Relaxed structures from a DFT study of B on Si's site next to a vacancy of C in SiC (P63mc); 4H polytype

They can include metastable forms, forms that only their symmetry keeps from distorting, and reference structures, such as a clean host or a free molecule. Many lattices were held, and may come from another functional. Learned potentials proposed many of the starting structures, and made any amorphous part.

A supercell with the defect (1 B, 47 C and 47 Si atoms, charge -1), relaxed in r2SCAN:
95
Lattice="9.2337 5.3311 0 -9.2337 5.3311 0 0 5.3311 10.0772" pbc="T T T"
Si -4.619 2.671 0.007
Si -1.544 2.672 0.005
Si 1.584 2.667 0.004
Si -6.181 5.325 0.005
Si 3.141 5.326 0.016
Si 9.165 5.315 0.002
Si -4.484 7.921 0.118
B 6.151 5.758 0.159
C 6.144 5.366 1.757
C -1.539 2.679 1.89
C 1.539 2.676 1.891
C -6.167 5.337 1.901
C -3.085 5.342 1.89
C 3.07 5.34 1.899
C -0.013 5.35 1.882
C -1.58 8.022 1.858
C 1.522 8.003 1.886
C 4.605 8.013 1.894
C -0.005 10.662 1.886
C -4.65 7.988 1.981
Si 0.006 1.776 2.502
Si -4.622 4.454 2.529
Si -1.543 4.458 2.515
Si 1.529 4.455 2.52
Si 4.621 4.459 2.498
Si -3.08 7.123 2.54
Si -0.036 7.138 2.496
Si 3.066 7.117 2.521
Si 6.149 7.12 2.503
Si -1.562 9.787 2.473
Si 1.531 9.774 2.523
Si -6.173 7.111 2.553
C -1.531 4.441 4.403
C 1.538 4.443 4.42
C -6.159 7.098 4.446
C -3.068 7.099 4.431
C 0.001 7.112 4.41
C 3.085 7.107 4.416
C 6.163 7.1 4.392
C -4.605 9.776 4.405
C -1.546 9.777 4.392
C 1.55 9.767 4.422
C 4.623 9.772 4.425
C 0.023 12.427 4.38
Si -0.005 5.339 5.044
Si 3.085 5.33 5.037
Si -7.696 7.992 5.046
Si -4.609 7.991 5.045
Si -1.537 7.998 5.041
Si 1.548 7.993 5.047
Si 7.719 7.984 4.992
Si -3.074 10.662 5.032
Si 0.004 10.658 5.024
Si -3.067 5.319 5.055
Si 4.636 7.995 5.05
Si 3.088 10.657 5.067
C -1.47 13.284 6.829
C -0.009 5.336 6.941
C -4.6 7.983 6.943
C -1.529 7.992 6.939
C 1.569 7.992 6.942
C 4.659 7.983 6.938
C 0.019 10.645 6.915
C 6.177 10.639 6.926
C -6.15 10.652 6.927
C -3.072 10.658 6.915
C 1.547 13.321 6.933
C 3.11 10.655 6.964
Si -1.525 11.546 7.528
Si -1.571 6.209 7.597
Si 1.539 6.211 7.564
Si 6.285 8.839 7.571
Si -6.15 8.874 7.56
Si -3.068 8.889 7.561
Si 0.018 8.877 7.558
Si 3.136 8.872 7.586
Si -4.609 11.547 7.565
Si 1.554 11.542 7.562
Si 4.674 11.528 7.6
Si -0.007 14.206 7.555
C -1.58 11.566 9.415
C -0.103 14.217 9.44
C -1.674 6.184 9.518
C 1.505 6.216 9.461
C -6.183 8.869 9.458
C -3.081 8.891 9.458
C 0.014 8.886 9.456
C 3.187 8.873 9.482
C -4.639 11.515 9.454
C 1.558 11.542 9.456
C 4.746 11.512 9.522
Si -1.884 13.379 9.959
Si -3.087 10.665 10.068
Si -0.016 10.693 10.067
Si 1.472 13.328 10.07

A supercell with the defect (1 B, 47 C and 47 Si atoms, charge -1), relaxed in HSE06:
95
Lattice="9.2337 5.3311 0 -9.2337 5.3311 0 0 5.3311 10.0772" pbc="T T T"
Si -4.619 2.672 0.006
Si -1.544 2.672 0.004
Si 1.587 2.668 0.003
Si -6.181 5.325 0.004
Si 3.142 5.326 0.015
Si 9.163 5.315 0.001
Si -4.479 7.921 0.119
B 6.151 5.759 0.159
C 6.144 5.365 1.754
C -1.539 2.679 1.89
C 1.539 2.676 1.89
C -6.167 5.337 1.901
C -3.085 5.342 1.889
C 3.07 5.34 1.899
C -0.012 5.35 1.882
C -1.579 8.022 1.858
C 1.521 8.003 1.886
C 4.605 8.013 1.894
C -0.005 10.662 1.886
C -4.651 7.987 1.982
Si 0.006 1.776 2.501
Si -4.622 4.455 2.529
Si -1.543 4.458 2.515
Si 1.529 4.455 2.52
Si 4.621 4.459 2.497
Si -3.08 7.123 2.539
Si -0.036 7.137 2.497
Si 3.065 7.117 2.521
Si 6.149 7.12 2.502
Si -1.563 9.787 2.472
Si 1.531 9.774 2.523
Si -6.174 7.11 2.555
C -1.531 4.441 4.403
C 1.537 4.443 4.42
C -6.16 7.098 4.448
C -3.068 7.098 4.431
C 0.001 7.112 4.411
C 3.085 7.107 4.416
C 6.162 7.099 4.391
C -4.605 9.776 4.404
C -1.546 9.777 4.391
C 1.55 9.767 4.422
C 4.623 9.772 4.424
C 0.023 12.426 4.379
Si -0.006 5.338 5.044
Si 3.084 5.33 5.036
Si -7.697 7.993 5.047
Si -4.609 7.991 5.044
Si -1.537 7.998 5.041
Si 1.548 7.993 5.047
Si 4.636 7.995 5.05
Si 7.719 7.984 4.99
Si -3.074 10.662 5.032
Si 0.004 10.658 5.023
Si -3.068 5.319 5.054
Si 3.088 10.657 5.068
C -1.47 13.284 6.827
C -0.01 5.336 6.943
C -4.6 7.983 6.943
C -1.529 7.992 6.94
C 1.57 7.992 6.943
C 4.659 7.983 6.937
C 0.018 10.645 6.915
C 6.177 10.639 6.925
C -6.149 10.652 6.927
C -3.072 10.658 6.916
C 1.546 13.322 6.935
C 3.11 10.655 6.965
Si -1.525 11.547 7.528
Si -1.572 6.209 7.597
Si 1.539 6.211 7.564
Si 6.286 8.838 7.573
Si -6.15 8.875 7.56
Si -3.068 8.889 7.56
Si 0.018 8.877 7.558
Si 3.137 8.872 7.586
Si -4.608 11.549 7.565
Si 1.553 11.542 7.562
Si 4.675 11.529 7.6
Si -0.009 14.205 7.555
C -1.579 11.567 9.415
C -0.108 14.215 9.442
C -1.677 6.183 9.518
C 1.504 6.215 9.461
C -6.184 8.868 9.458
C -3.081 8.891 9.458
C 0.015 8.886 9.456
C 3.192 8.872 9.483
C -4.639 11.516 9.454
C 1.559 11.541 9.456
C 4.748 11.512 9.522
Si -1.882 13.377 9.963
Si -3.087 10.666 10.068
Si -0.016 10.692 10.067
Si 1.471 13.328 10.069

A supercell with the defect (1 B, 47 C and 47 Si atoms, charge -1), relaxed in PBEsol:
95
Lattice="9.2337 5.3311 0 -9.2337 5.3311 0 0 5.3311 10.0772" pbc="T T T"
Si -1.546 2.667 0.004
Si 1.587 2.669 0.003
Si -6.179 5.329 0.005
Si 3.141 5.33 0.014
Si 9.163 5.319 0.002
Si 4.616 7.999 0.007
Si -4.487 7.936 0.107
B 6.15 5.753 0.162
C 6.144 5.365 1.752
C -1.538 2.678 1.89
C 1.54 2.677 1.889
C -6.165 5.339 1.9
C -3.085 5.342 1.889
C 3.07 5.34 1.9
C -0.012 5.35 1.883
C -1.576 8.022 1.852
C 1.523 8.004 1.886
C 4.605 8.012 1.893
C -0.004 10.662 1.887
C -4.645 7.994 1.974
Si 0.007 1.777 2.502
Si -4.621 4.454 2.529
Si -1.543 4.457 2.515
Si 1.529 4.455 2.521
Si 4.625 4.463 2.499
Si -6.172 7.113 2.55
Si -3.078 7.122 2.537
Si -0.034 7.137 2.497
Si 3.066 7.117 2.52
Si 6.149 7.118 2.5
Si -1.563 9.789 2.475
Si 1.532 9.775 2.524
C -1.531 4.441 4.404
C 1.538 4.442 4.42
C -6.159 7.099 4.444
C -3.068 7.097 4.429
C 0.002 7.111 4.409
C 3.086 7.106 4.415
C 6.162 7.099 4.391
C -4.604 9.775 4.404
C -1.546 9.775 4.39
C 1.55 9.767 4.421
C 4.623 9.771 4.423
C 0.023 12.426 4.38
Si -0.005 5.338 5.044
Si 3.085 5.329 5.036
Si -7.697 7.992 5.046
Si -4.608 7.99 5.044
Si -1.536 7.997 5.041
Si 1.548 7.993 5.046
Si 4.635 7.995 5.048
Si 7.717 7.984 4.992
Si -3.074 10.662 5.033
Si 0.004 10.657 5.023
Si -3.068 5.317 5.056
Si 3.088 10.658 5.067
C -1.475 13.285 6.834
C -0.011 5.336 6.943
C -4.601 7.981 6.943
C -1.53 7.988 6.94
C 1.569 7.992 6.942
C 4.655 7.983 6.935
C 0.017 10.644 6.915
C 6.174 10.634 6.927
C -6.149 10.651 6.927
C -3.072 10.658 6.917
C 1.544 13.321 6.935
C 3.109 10.656 6.964
Si -1.525 11.547 7.53
Si -1.573 6.206 7.601
Si 1.539 6.211 7.564
Si 6.273 8.835 7.573
Si -6.15 8.874 7.559
Si -3.069 8.888 7.561
Si 0.017 8.875 7.557
Si 3.133 8.873 7.583
Si -4.609 11.548 7.563
Si 1.552 11.542 7.561
Si 4.673 11.528 7.603
Si -0.011 14.206 7.555
C -1.576 11.571 9.419
C -0.111 14.216 9.443
C -1.682 6.173 9.519
C 1.504 6.216 9.461
C -6.182 8.87 9.458
C -3.082 8.892 9.457
C 0.013 8.884 9.456
C 3.189 8.876 9.48
C -4.634 11.525 9.452
C 1.559 11.542 9.456
C 4.751 11.505 9.523
Si -1.856 13.382 9.972
Si -3.085 10.668 10.069
Si -0.015 10.691 10.068
Si 1.471 13.329 10.07

A supercell with the defect (1 B, 47 C and 47 Si atoms, charge -1), relaxed in RPBE:
95
Lattice="9.2337 5.3311 0 -9.2337 5.3311 0 0 5.3311 10.0772" pbc="T T T"
Si -1.545 2.668 0.003
Si 1.588 2.669 0.003
Si -6.181 5.328 0.005
Si 3.14 5.329 0.014
Si 9.164 5.317 0.001
Si 4.615 7.999 0.006
Si -4.476 7.933 0.11
B 6.15 5.752 0.16
C 6.144 5.362 1.751
C -1.579 8.023 1.849
C -1.539 2.678 1.89
C 1.539 2.678 1.889
C -6.166 5.338 1.9
C -3.085 5.342 1.889
C 3.069 5.341 1.9
C -0.013 5.351 1.882
C 1.522 8.003 1.886
C 4.605 8.012 1.894
C -0.005 10.662 1.886
C -4.648 7.992 1.977
Si 0.006 1.777 2.501
Si -4.621 4.454 2.529
Si -1.544 4.458 2.515
Si 1.528 4.456 2.52
Si 4.623 4.462 2.499
Si -3.079 7.123 2.537
Si -0.037 7.139 2.495
Si 3.065 7.118 2.521
Si 6.149 7.117 2.5
Si -1.563 9.787 2.474
Si 1.531 9.775 2.524
Si -6.173 7.112 2.551
C -1.531 4.441 4.403
C 1.538 4.443 4.42
C -6.159 7.099 4.445
C -3.068 7.097 4.431
C 0.002 7.112 4.408
C 3.087 7.107 4.417
C 6.162 7.098 4.39
C -4.605 9.775 4.404
C -1.546 9.776 4.39
C 1.55 9.767 4.422
C 4.623 9.771 4.424
C 0.023 12.426 4.38
Si -0.005 5.339 5.044
Si 3.085 5.329 5.036
Si -7.696 7.993 5.046
Si -4.608 7.99 5.044
Si -1.536 7.997 5.041
Si 1.548 7.993 5.047
Si 7.718 7.984 4.99
Si -3.074 10.661 5.032
Si 0.003 10.657 5.023
Si -3.068 5.317 5.057
Si 4.637 7.995 5.051
Si 3.088 10.658 5.068
C -1.473 13.285 6.831
C -0.01 5.336 6.942
C -4.6 7.981 6.943
C -1.529 7.989 6.94
C 1.571 7.992 6.943
C 4.661 7.984 6.94
C 0.018 10.645 6.915
C 6.176 10.633 6.93
C -6.149 10.652 6.927
C -3.072 10.657 6.916
C 1.545 13.322 6.935
C 3.109 10.655 6.965
Si -1.526 11.547 7.529
Si -1.571 6.207 7.6
Si 1.54 6.211 7.564
Si 6.282 8.835 7.587
Si -6.15 8.874 7.56
Si -3.068 8.888 7.561
Si 0.018 8.876 7.558
Si 3.136 8.873 7.586
Si -4.608 11.548 7.565
Si 1.552 11.542 7.562
Si 4.674 11.527 7.603
Si -0.01 14.206 7.556
C -1.579 11.573 9.417
C -0.112 14.216 9.443
C -1.68 6.174 9.518
C 1.503 6.216 9.461
C -6.184 8.869 9.458
C -3.081 8.891 9.457
C 0.014 8.886 9.456
C 3.193 8.875 9.482
C -4.638 11.521 9.453
C 1.559 11.541 9.456
C 4.75 11.505 9.522
Si -1.884 13.389 9.958
Si -3.086 10.669 10.069
Si -0.018 10.694 10.067
Si 1.469 13.329 10.069
